Relaxed crystal structures

CrS (Pbcm), relaxed in PBE:
{"group": "Pbcm", "cell": {"a": 3.451, "b": 5.977, "c": 5.901}, "sites": [["Cr", "4c", 0.2204, 0.25, 0], ["S", "4d", 0.2621, 0.5814, 0.25]]}

CrS (P42/mmc), relaxed in PBE:
{"group": "P4_2/mmc", "cell": {"a": 3.438, "c": 6.58}, "sites": [["Cr", "2c", 0, 0.5, 0], ["S", "2e", 0, 0, 0.25]]}

Cr2OS2 (P4/mmm), relaxed in PBE:
{"group": "P4/mmm", "cell": {"a": 3.856, "c": 7.34}, "sites": [["Cr", "2f", 0, 0.5, 0], ["S", "2h", 0.5, 0.5, 0.2088], ["O", "1a", 0, 0, 0]]}

CsCr3S3 (P63/m), relaxed in PBE:
{"group": "P6_3/m", "cell": {"a": 9.297, "c": 4.103}, "sites": [["Cs", "2d", "2/3", "1/3", 0.25], ["Cr", "6h", 0.1619, 0.138, 0.25], ["S", "6h", 0.0471, 0.3111, 0.25]]}

BaCrS2 (Cmcm), relaxed in PBE:
{"group": "Cmcm", "cell": {"a": 6.999, "b": 10.991, "c": 5.286}, "sites": [["Ba", "4c", 0, 0.3508, 0.25], ["Cr", "4a", 0, 0, 0], ["S", "8g", 0.2342, 0.1015, 0.25]]}
